Relaxed structures: R32 Ni3S2(01-12) on Pnma ThS2(011)

3 cells of Ni3S2(01-12) on 1 of ThS2(011), with [2-201] along [100]; the film is strained by +4.7% and −2.1% in the plane and −1.0% along its normal. The learned potential PET-MAD placed the film on the substrate, for up to three pairs of terminations. DFT then relaxed up to 6 Å on each side of the interface, with the rest of the substrate held and the rest of the film rigid, and the same atoms of each slab alone.

The interface (45 Ni, 78 S and 24 Th atoms), relaxed in r2SCAN+rVV10:
147
Lattice="7.2693 0 0 0 9.6302 0 0 0 50.4" pbc="T T F"
S 0.563 4.728 7.312
S 3.074 9.544 7.312
S 4.804 2.711 7.792
S 6.101 7.526 7.791
Th 2.051 2.577 8.425
Th 1.586 7.394 8.421
Th 5.203 0.22 9.132
Th 5.702 5.037 9.132
S 0.745 0.227 9.35
S 2.893 5.042 9.35
S 7.253 3.162 10.447
S 3.652 7.977 10.446
S 3.372 1.856 10.92
S 0.263 6.671 10.917
S 6.169 0.014 11.84
S 4.738 4.829 11.84
Th 1.926 4.471 12.078
Th 1.709 9.287 12.074
Th 5.458 2.441 13.035
Th 5.446 7.256 13.035
S 1.016 2.067 13.221
S 2.619 6.882 13.221
S 3.844 0.247 14.125
S 7.06 5.062 14.125
S 3.425 3.758 14.774
S 0.209 8.573 14.774
S 6.253 1.938 15.678
S 4.651 6.754 15.678
Th 1.812 1.564 15.864
Th 1.823 6.379 15.864
Th 5.458 4.348 16.873
Th 5.446 9.163 16.873
S 1.016 3.973 17.059
S 2.619 8.789 17.059
S 3.844 2.154 17.963
S 7.06 6.969 17.963
S 0.209 0.85 18.611
S 3.425 5.665 18.611
S 6.253 3.845 19.515
S 4.651 8.661 19.515
Th 1.812 3.471 19.701
Th 1.823 8.286 19.701
Th 5.446 1.44 20.711
Th 5.458 6.255 20.711
S 2.619 1.065 20.897
S 1.016 5.88 20.897
S 3.844 4.061 21.801
S 7.06 8.876 21.801
S 0.209 2.757 22.449
S 3.425 7.572 22.449
S 4.651 0.937 23.353
S 6.253 5.752 23.353
Th 1.823 0.563 23.539
Th 1.812 5.378 23.539
Th 5.456 3.333 24.55
Th 5.483 8.173 24.59
S 2.636 2.984 24.675
S 1.021 7.793 24.701
S 7.059 1.127 25.682
S 3.892 5.941 25.711
S 0.226 4.703 26.175
S 3.462 9.469 26.21
S 4.511 2.773 27.216
Th 1.77 2.541 27.282
Th 1.896 7.368 27.306
S 6.415 7.685 27.315
Th 5.253 5.265 28.33
Th 5.61 0.451 28.571
S 1.303 0.198 28.798
S 6.792 3.03 28.904
S 2.431 4.97 28.862
S 3.964 7.841 29.144
Ni 3.205 0.33 30.065
Ni 1.018 3.704 30.231
Ni 2.768 6.569 30.531
Ni 5.303 6.911 30.57
Ni 5.775 3.054 30.818
Ni 0.789 9.623 30.913
S 3.935 1.934 31.407
S 5.152 5.034 31.538
S 6.34 8.498 31.59
S 0.323 2.034 31.661
S 1.504 5.24 31.722
S 2.521 8.412 31.71
Ni 4.439 9.539 32.177
Ni 2.156 3.109 32.266
Ni 6.883 6.286 32.278
Ni 3.364 5.157 32.913
Ni 5.732 1.925 32.958
Ni 0.788 8.388 33.028
Ni 3.31 1.522 33.679
Ni 5.662 7.944 33.662
Ni 0.895 4.742 33.751
S 1.526 0.329 34.434
S 5.074 0.337 34.373
S 2.702 3.538 34.4
S 6.375 3.513 34.418
S 3.936 6.717 34.399
S 0.224 6.754 34.416
Ni 6.94 1.447 35.058
Ni 4.538 4.658 35.063
Ni 2.092 7.867 35.069
Ni 3.333 0.277 35.801
Ni 0.91 3.487 35.801
Ni 5.756 6.697 35.801
Ni 5.748 3.075 36.516
Ni 3.325 6.285 36.516
Ni 0.902 9.495 36.516
S 0.283 1.879 37.209
S 3.974 1.863 37.23
S 1.55 5.073 37.23
S 5.129 5.089 37.209
S 2.706 8.299 37.209
S 6.396 8.283 37.23
Ni 2.139 3.015 37.891
Ni 6.985 6.225 37.891
Ni 4.562 9.435 37.891
Ni 5.807 1.834 38.642
Ni 3.384 5.044 38.642
Ni 0.961 8.254 38.642
Ni 3.36 1.431 39.333
Ni 0.937 4.641 39.333
Ni 5.784 7.851 39.333
S 5.155 0.228 40.016
S 2.732 3.438 40.016
S 0.308 6.649 40.016
S 1.622 0.161 40.08
S 6.469 3.371 40.08
S 4.045 6.581 40.08
Ni 7.066 1.284 40.759
Ni 4.643 4.494 40.759
Ni 2.22 7.704 40.759
Ni 3.371 0.225 41.449
Ni 0.948 3.435 41.449
Ni 5.794 6.645 41.449
Ni 5.881 2.849 42.282
Ni 3.458 6.059 42.282
Ni 1.035 9.269 42.282
S 0.482 1.722 42.809
S 5.328 4.932 42.809
S 2.905 8.142 42.809
S 4.325 1.473 43.068
Ni 2.466 2.531 43.144
S 1.902 4.683 43.068
Ni 0.043 5.741 43.144
S 6.748 7.893 43.068
Ni 4.889 8.951 43.144

The slab of Pnma ThS2(011) alone (48 S and 24 Th atoms), relaxed in r2SCAN+rVV10:
72
Lattice="7.2693 0 0 0 9.6302 0 0 0 35.84" pbc="T T F"
S 0.563 4.728 6.949
S 3.074 9.544 6.949
S 4.804 2.711 7.428
S 6.101 7.526 7.427
Th 2.051 2.577 8.062
Th 1.586 7.394 8.057
Th 5.203 0.22 8.768
Th 5.702 5.037 8.768
S 0.745 0.227 8.986
S 2.893 5.042 8.986
S 7.253 3.162 10.083
S 3.652 7.977 10.083
S 3.372 1.856 10.556
S 0.263 6.671 10.554
S 6.169 0.014 11.477
S 4.738 4.829 11.476
Th 1.926 4.471 11.714
Th 1.709 9.287 11.71
Th 5.458 2.441 12.672
Th 5.446 7.256 12.672
S 1.016 2.067 12.858
S 2.619 6.882 12.858
S 3.844 0.247 13.762
S 7.06 5.062 13.762
S 3.425 3.758 14.41
S 0.209 8.573 14.41
S 6.253 1.938 15.314
S 4.651 6.754 15.314
Th 1.812 1.564 15.5
Th 1.823 6.379 15.5
Th 5.458 4.348 16.51
Th 5.446 9.163 16.51
S 1.016 3.973 16.696
S 2.619 8.789 16.696
S 3.844 2.154 17.6
S 7.06 6.969 17.6
S 0.209 0.85 18.248
S 3.425 5.665 18.248
S 6.253 3.845 19.152
S 4.651 8.661 19.152
Th 1.812 3.471 19.338
Th 1.823 8.286 19.338
Th 5.446 1.44 20.347
Th 5.458 6.255 20.347
S 2.619 1.065 20.533
S 1.016 5.88 20.533
S 3.844 4.061 21.437
S 7.06 8.876 21.437
S 0.209 2.757 22.085
S 3.425 7.572 22.085
S 4.651 0.937 22.989
S 6.253 5.752 22.989
Th 1.823 0.563 23.176
Th 1.812 5.378 23.176
Th 5.353 3.329 24.191
Th 5.551 8.145 24.191
S 2.529 2.989 24.4
S 1.106 7.804 24.401
S 7.004 1.153 25.315
S 3.901 5.968 25.315
S 0.01 4.657 25.794
S 3.625 9.472 25.793
S 4.36 2.79 26.902
S 6.546 7.605 26.901
Th 1.551 2.793 27.123
Th 2.085 7.608 27.124
Th 5.684 0.455 27.83
Th 5.222 5.27 27.829
S 1.16 0.315 28.431
S 2.476 5.13 28.431
S 6.697 3.137 28.925
S 4.207 7.953 28.925

The strained slab of R32 Ni3S2(01-12) alone (45 Ni and 30 S atoms), relaxed in r2SCAN+rVV10:
75
Lattice="7.2693 0 0 0 9.6302 0 0 0 25.6" pbc="T T F"
S 0.945 2.156 6.572
S 5.791 5.366 6.572
S 3.368 8.576 6.572
Ni 2.737 0.944 6.993
Ni 0.314 4.154 6.994
Ni 5.16 7.364 6.993
S 4.346 2.328 7.537
S 1.923 5.538 7.536
S 6.769 8.747 7.537
Ni 2.316 3.144 8.015
Ni 7.162 6.354 8.014
Ni 4.739 9.564 8.015
Ni 0.692 0.974 8.332
Ni 5.538 4.184 8.333
Ni 3.115 7.394 8.333
Ni 5.753 1.88 9.034
Ni 3.33 5.09 9.035
Ni 0.907 8.3 9.035
Ni 3.315 1.42 9.516
Ni 0.891 4.63 9.516
Ni 5.737 7.84 9.516
S 5.169 0.217 10.3
S 1.589 0.271 10.295
S 2.746 3.427 10.3
S 6.435 3.481 10.295
S 0.323 6.637 10.3
S 4.012 6.691 10.295
Ni 7.029 1.369 10.975
Ni 4.605 4.579 10.975
Ni 2.182 7.789 10.976
Ni 3.43 0.226 11.688
Ni 1.007 3.436 11.688
Ni 5.853 6.646 11.688
Ni 5.846 3.024 12.403
Ni 3.422 6.234 12.403
Ni 0.999 9.444 12.403
S 0.38 1.828 13.095
S 4.071 1.812 13.116
S 1.647 5.022 13.116
S 5.226 5.038 13.095
S 2.803 8.248 13.095
S 6.494 8.232 13.116
Ni 2.236 2.964 13.777
Ni 7.082 6.174 13.777
Ni 4.659 9.384 13.777
Ni 5.904 1.783 14.528
Ni 3.481 4.993 14.528
Ni 1.058 8.203 14.528
Ni 3.457 1.38 15.219
Ni 1.034 4.59 15.219
Ni 5.88 7.8 15.219
S 5.252 0.177 15.903
S 2.829 3.387 15.903
S 0.406 6.598 15.903
S 1.719 0.11 15.967
S 6.566 3.32 15.967
S 4.142 6.53 15.967
Ni 7.163 1.233 16.645
Ni 4.74 4.443 16.645
Ni 2.317 7.653 16.645
Ni 3.468 0.173 17.336
Ni 1.045 3.384 17.336
Ni 5.891 6.594 17.336
Ni 5.978 2.798 18.168
Ni 3.555 6.008 18.168
Ni 1.132 9.218 18.168
S 0.579 1.671 18.696
S 5.425 4.881 18.696
S 3.002 8.091 18.696
S 4.422 1.422 18.954
Ni 2.563 2.48 19.031
S 1.999 4.632 18.954
Ni 0.14 5.69 19.031
S 6.845 7.842 18.954
Ni 4.987 8.9 19.031

The interface (45 Ni, 78 S and 24 Th atoms), relaxed in r2SCAN+rVV10:
147
Lattice="7.2693 0 0 0 9.6302 0 0 0 50.4" pbc="T T F"
S 0.563 4.728 7.344
S 3.074 9.544 7.344
S 4.804 2.711 7.823
S 6.101 7.526 7.823
Th 2.051 2.577 8.457
Th 1.586 7.394 8.453
Th 5.203 0.22 9.164
Th 5.702 5.037 9.163
S 0.745 0.227 9.381
S 2.893 5.042 9.381
S 7.253 3.162 10.478
S 3.652 7.977 10.478
S 0.263 6.671 10.949
S 3.372 1.856 10.952
S 6.169 0.014 11.872
S 4.738 4.829 11.872
Th 1.926 4.471 12.109
Th 1.709 9.287 12.105
Th 5.458 2.441 13.067
Th 5.446 7.256 13.067
S 1.016 2.067 13.253
S 2.619 6.882 13.253
S 3.844 0.247 14.157
S 7.06 5.062 14.157
S 3.425 3.758 14.805
S 0.209 8.573 14.805
S 6.253 1.938 15.709
S 4.651 6.754 15.709
Th 1.812 1.564 15.895
Th 1.823 6.379 15.895
Th 5.458 4.348 16.905
Th 5.446 9.163 16.905
S 1.016 3.973 17.091
S 2.619 8.789 17.091
S 3.844 2.154 17.995
S 7.06 6.969 17.995
S 0.209 0.85 18.643
S 3.425 5.665 18.643
S 6.253 3.845 19.547
S 4.651 8.661 19.547
Th 1.812 3.471 19.733
Th 1.823 8.286 19.733
Th 5.446 1.44 20.742
Th 5.458 6.255 20.742
S 2.619 1.065 20.928
S 1.016 5.88 20.928
S 3.844 4.061 21.832
S 7.06 8.876 21.832
S 0.209 2.757 22.481
S 3.425 7.572 22.481
S 4.651 0.937 23.385
S 6.253 5.752 23.385
Th 1.823 0.563 23.571
Th 1.812 5.378 23.571
Th 5.434 3.343 24.603
Th 5.474 8.166 24.633
S 2.623 2.982 24.733
S 1.012 7.798 24.729
S 3.906 5.938 25.68
S 7.026 1.131 25.766
S 0.168 4.694 26.203
S 3.491 9.479 26.247
Th 1.718 2.587 27.329
S 4.495 2.745 27.339
Th 1.933 7.398 27.325
S 6.416 7.694 27.387
Th 5.258 5.258 28.409
Th 5.715 0.501 28.619
S 2.502 5.001 28.68
S 1.27 0.194 28.802
S 6.965 3.138 29.107
S 4.006 7.694 29.156
Ni 2.787 6.354 30.471
Ni 5.756 2.844 30.854
Ni 0.753 9.368 30.86
S 4.968 4.909 31.265
S 3.9 1.668 31.364
S 1.364 4.912 31.482
S 6.242 8.136 31.46
S 2.438 8.127 31.63
S 0.083 1.619 31.664
Ni 1.921 2.814 32.041
Ni 6.743 6.05 32.014
Ni 4.321 9.24 32.023
Ni 3.188 4.896 32.736
Ni 5.556 1.643 32.909
Ni 0.668 8.093 32.892
Ni 3.143 1.235 33.513
Ni 0.718 4.461 33.531
Ni 5.522 7.655 33.513
S 2.537 3.273 34.193
S 3.785 6.432 34.248
S 0.07 6.455 34.241
S 4.929 0.028 34.268
S 1.376 0.055 34.305
S 6.21 3.272 34.297
Ni 6.792 1.169 34.94
Ni 4.372 4.381 34.911
Ni 1.939 7.578 34.922
Ni 3.17 0.007 35.643
Ni 0.763 3.22 35.632
Ni 5.59 6.423 35.638
Ni 5.596 2.795 36.372
Ni 3.172 6.005 36.372
Ni 0.749 9.215 36.372
S 0.13 1.599 37.064
S 3.82 1.583 37.085
S 1.397 4.793 37.085
S 4.976 4.809 37.064
S 2.553 8.019 37.064
S 6.244 8.003 37.085
Ni 1.986 2.735 37.746
Ni 6.832 5.945 37.746
Ni 4.409 9.155 37.746
Ni 5.626 1.571 38.486
Ni 3.203 4.78 38.486
Ni 0.78 7.991 38.486
Ni 3.217 1.137 39.207
Ni 0.793 4.347 39.207
Ni 5.64 7.557 39.207
S 6.316 3.138 39.904
S 2.6 3.156 39.882
S 3.893 6.348 39.904
S 0.177 6.366 39.882
S 1.47 9.558 39.904
S 5.023 9.576 39.882
Ni 6.906 1.093 40.554
Ni 4.483 4.304 40.554
Ni 2.06 7.514 40.554
Ni 0.894 3.119 41.394
Ni 5.74 6.33 41.394
Ni 3.317 9.54 41.394
Ni 5.66 2.694 42.08
Ni 3.237 5.904 42.08
Ni 0.814 9.114 42.08
Ni 5.757 0.146 42.65
Ni 3.334 3.356 42.65
Ni 0.911 6.566 42.65
S 0.089 1.544 42.757
S 4.935 4.754 42.757
S 2.512 7.964 42.757
S 4.09 1.361 42.982
S 1.667 4.571 42.982
S 6.513 7.781 42.982
Ni 2.065 1.359 43.12
Ni 6.912 4.569 43.12
Ni 4.488 7.779 43.12

The strained slab of R32 Ni3S2(01-12) alone (45 Ni and 30 S atoms), relaxed in r2SCAN+rVV10:
75
Lattice="7.2693 0 0 0 9.6302 0 0 0 25.6" pbc="T T F"
S 7.244 2.38 6.934
S 4.821 5.59 6.934
S 2.398 8.8 6.934
S 3.984 1.988 7.19
S 1.561 5.198 7.19
S 6.407 8.408 7.19
Ni 0.607 0.411 7.261
Ni 5.454 3.621 7.261
Ni 3.03 6.831 7.261
Ni 1.961 2.9 7.668
Ni 6.807 6.11 7.668
Ni 4.384 9.32 7.668
Ni 5.743 1.622 8.547
Ni 3.32 4.832 8.547
Ni 0.897 8.042 8.547
Ni 3.172 1.238 9.14
Ni 0.749 4.448 9.14
Ni 5.596 7.658 9.14
S 4.998 0.026 9.915
S 2.575 3.236 9.915
S 0.152 6.446 9.915
S 6.278 3.203 10
S 3.855 6.413 10
S 1.432 9.623 10
Ni 6.864 1.108 10.649
Ni 4.441 4.318 10.649
Ni 2.018 7.528 10.649
Ni 0.823 3.194 11.322
Ni 5.669 6.404 11.322
Ni 3.246 9.614 11.322
Ni 5.67 2.755 12.079
Ni 3.247 5.965 12.079
Ni 0.824 9.175 12.079
S 3.895 1.543 12.793
S 0.205 1.559 12.772
S 1.472 4.753 12.793
S 5.051 4.769 12.772
S 2.628 7.979 12.772
S 6.318 7.963 12.793
Ni 2.061 2.695 13.454
Ni 6.907 5.905 13.454
Ni 4.484 9.115 13.454
Ni 5.701 1.53 14.194
Ni 3.278 4.74 14.194
Ni 0.855 7.951 14.194
Ni 3.291 1.097 14.915
Ni 0.868 4.307 14.915
Ni 5.714 7.517 14.915
S 2.675 3.116 15.59
S 6.391 3.098 15.611
S 0.252 6.326 15.59
S 3.967 6.308 15.611
S 1.544 9.518 15.611
S 5.098 9.536 15.59
Ni 6.981 1.054 16.261
Ni 4.558 4.264 16.261
Ni 2.135 7.474 16.261
Ni 0.968 3.079 17.101
Ni 5.815 6.29 17.101
Ni 3.392 9.5 17.101
Ni 5.734 2.654 17.788
Ni 3.311 5.864 17.788
Ni 0.888 9.074 17.788
Ni 5.832 0.106 18.358
Ni 3.409 3.316 18.358
Ni 0.986 6.526 18.358
S 0.164 1.504 18.465
S 5.01 4.714 18.465
S 2.587 7.924 18.465
S 4.165 1.321 18.689
S 1.742 4.531 18.689
S 6.588 7.741 18.689
Ni 2.14 1.319 18.828
Ni 6.986 4.529 18.828
Ni 4.563 7.739 18.828

The interface (45 Ni, 78 S and 24 Th atoms), relaxed in r2SCAN+rVV10:
147
Lattice="7.2693 0 0 0 9.6302 0 0 0 50.4" pbc="T T F"
S 0.563 4.728 6.761
S 3.074 9.544 6.761
S 4.804 2.711 7.24
S 6.101 7.526 7.239
Th 2.051 2.577 7.873
Th 1.586 7.394 7.869
Th 5.203 0.22 8.581
Th 5.702 5.037 8.58
S 0.745 0.227 8.798
S 2.893 5.042 8.798
S 7.253 3.162 9.895
S 3.652 7.977 9.895
S 3.372 1.856 10.368
S 0.263 6.671 10.366
S 6.169 0.014 11.289
S 4.738 4.829 11.288
Th 1.926 4.471 11.526
Th 1.709 9.287 11.522
Th 5.458 2.441 12.484
Th 5.446 7.256 12.484
S 1.016 2.067 12.67
S 2.619 6.882 12.67
S 3.844 0.247 13.574
S 7.06 5.062 13.574
S 3.425 3.758 14.222
S 0.209 8.573 14.222
S 6.253 1.938 15.126
S 4.651 6.754 15.126
Th 1.812 1.564 15.312
Th 1.823 6.379 15.312
Th 5.458 4.348 16.322
Th 5.446 9.163 16.322
S 1.016 3.973 16.508
S 2.619 8.789 16.508
S 3.844 2.154 17.412
S 7.06 6.969 17.412
S 0.209 0.85 18.06
S 3.425 5.665 18.06
S 6.253 3.845 18.964
S 4.651 8.661 18.964
Th 1.812 3.471 19.15
Th 1.823 8.286 19.15
Th 5.446 1.44 20.159
Th 5.458 6.255 20.159
S 2.619 1.065 20.345
S 1.016 5.88 20.345
S 3.844 4.061 21.249
S 7.06 8.876 21.249
S 0.209 2.757 21.898
S 3.425 7.572 21.898
S 4.651 0.937 22.801
S 6.253 5.752 22.801
Th 1.823 0.563 22.987
Th 1.812 5.378 22.987
Th 5.436 3.32 23.92
S 2.601 2.977 24.124
Th 5.552 8.176 24.052
S 1.109 7.8 24.285
S 7.052 1.153 25.057
S 3.865 5.963 25.126
S 0.212 4.724 25.591
S 3.599 9.401 25.789
S 4.527 2.787 26.519
S 6.415 7.667 26.744
Th 1.746 2.728 26.821
Th 1.982 7.424 27.042
Th 5.349 5.2 27.492
Th 5.575 0.527 27.824
S 1.104 0.282 27.923
S 2.599 4.976 28.412
S 6.893 2.909 28.538
S 4.226 7.956 29.186
S 3.275 1.775 29.619
S 0.78 7.692 29.849
Ni 1.574 0.373 30.063
S 5.586 4.907 30.125
Ni 3.661 3.92 30.178
Ni 5.999 7.037 30.322
Ni 2.655 7.998 30.903
Ni 4.804 1.893 31.099
Ni 7.227 5.159 31.349
Ni 2.315 2.32 31.644
Ni 7.264 8.752 31.63
Ni 4.688 5.534 31.933
S 1.803 0.259 32.276
S 5.499 0.332 32.385
S 0.61 3.495 32.461
S 4.092 3.493 32.453
S 2.995 6.713 32.556
S 6.596 6.837 32.59
Ni 6.023 2.408 33.106
Ni 3.646 8.829 33.056
Ni 1.182 5.659 33.266
Ni 0.032 0.337 33.784
Ni 2.374 3.526 33.852
Ni 4.833 6.825 33.924
Ni 4.853 0.773 34.54
Ni 7.251 3.964 34.581
Ni 2.434 7.23 34.616
S 6.652 1.933 35.252
S 3.087 2 35.29
S 1.812 5.165 35.321
S 5.511 5.21 35.29
S 0.664 8.42 35.29
S 4.23 8.429 35.296
Ni 1.253 0.848 35.952
Ni 3.676 4.058 35.952
Ni 6.099 7.268 35.952
Ni 4.893 2.012 36.691
Ni 0.047 5.222 36.691
Ni 2.47 8.432 36.691
Ni 2.463 2.423 37.406
Ni 4.886 5.633 37.406
Ni 0.04 8.844 37.406
S 1.843 0.41 38.099
S 5.534 0.426 38.119
S 0.688 3.636 38.119
S 4.266 3.62 38.099
S 3.111 6.846 38.119
S 6.69 6.83 38.099
Ni 6.13 2.499 38.79
Ni 1.284 5.709 38.79
Ni 3.707 8.919 38.79
Ni 0.072 0.446 39.526
Ni 2.495 3.656 39.526
Ni 4.918 6.866 39.526
Ni 4.919 0.88 40.23
Ni 0.072 4.09 40.23
Ni 2.495 7.3 40.23
S 3.143 2.084 40.926
S 6.758 2.079 40.927
S 1.911 5.289 40.927
S 5.566 5.294 40.926
S 0.72 8.504 40.926
S 4.335 8.499 40.927
Ni 1.236 0.973 41.633
Ni 3.659 4.183 41.633
Ni 6.083 7.393 41.633
Ni 5.076 2.258 42.187
Ni 0.229 5.468 42.187
Ni 2.653 8.678 42.187
Ni 2.797 2.233 43.041
Ni 5.22 5.443 43.041
Ni 0.374 8.653 43.041
S 1.905 0.396 43.719
S 4.329 3.606 43.719
S 6.752 6.816 43.719

The strained slab of R32 Ni3S2(01-12) alone (45 Ni and 30 S atoms), relaxed in r2SCAN+rVV10:
75
Lattice="7.2693 0 0 0 9.6302 0 0 0 28" pbc="T T F"
S 3.165 1.92 6.99
S 5.588 5.13 6.99
S 0.742 8.341 6.99
Ni 1.515 0.643 7.61
Ni 3.938 3.853 7.61
Ni 6.361 7.063 7.61
Ni 4.732 1.78 8.499
Ni 7.155 4.99 8.499
Ni 2.309 8.2 8.499
Ni 2.387 2.405 9.034
Ni 4.81 5.615 9.034
Ni 7.233 8.825 9.034
S 5.478 0.301 9.786
S 1.784 0.37 9.768
S 0.632 3.511 9.786
S 4.207 3.58 9.768
S 3.055 6.721 9.786
S 6.63 6.79 9.768
Ni 6.049 2.418 10.441
Ni 1.203 5.628 10.441
Ni 3.626 8.838 10.441
Ni 0.028 0.376 11.162
Ni 2.451 3.586 11.162
Ni 4.874 6.796 11.162
Ni 4.868 0.775 11.888
Ni 0.021 3.985 11.888
Ni 2.445 7.195 11.888
S 3.114 2.004 12.594
S 6.681 1.966 12.597
S 1.835 5.176 12.597
S 5.537 5.214 12.594
S 0.691 8.424 12.594
S 4.258 8.386 12.597
Ni 1.28 0.852 13.256
Ni 3.703 4.062 13.256
Ni 6.126 7.272 13.256
Ni 4.92 2.017 13.995
Ni 0.074 5.226 13.995
Ni 2.497 8.437 13.995
Ni 2.49 2.428 14.71
Ni 4.913 5.638 14.71
Ni 0.067 8.848 14.71
S 1.87 0.414 15.403
S 5.561 0.43 15.424
S 0.715 3.64 15.424
S 4.293 3.624 15.403
S 6.717 6.835 15.403
S 3.138 6.85 15.424
Ni 6.157 2.503 16.094
Ni 1.31 5.713 16.094
Ni 3.734 8.923 16.094
Ni 0.099 0.451 16.83
Ni 2.522 3.661 16.83
Ni 4.946 6.871 16.83
Ni 4.946 0.884 17.535
Ni 0.099 4.095 17.535
Ni 2.522 7.305 17.535
S 3.17 2.088 18.231
S 6.785 2.083 18.231
S 1.938 5.293 18.231
S 5.593 5.298 18.231
S 0.747 8.508 18.231
S 4.362 8.503 18.231
Ni 1.264 0.977 18.937
Ni 3.687 4.187 18.937
Ni 6.11 7.397 18.937
Ni 5.103 2.263 19.491
Ni 0.257 5.473 19.491
Ni 2.68 8.683 19.491
Ni 2.824 2.238 20.345
Ni 5.247 5.448 20.345
Ni 0.401 8.658 20.345
S 1.932 0.4 21.023
S 4.356 3.61 21.023
S 6.779 6.82 21.023
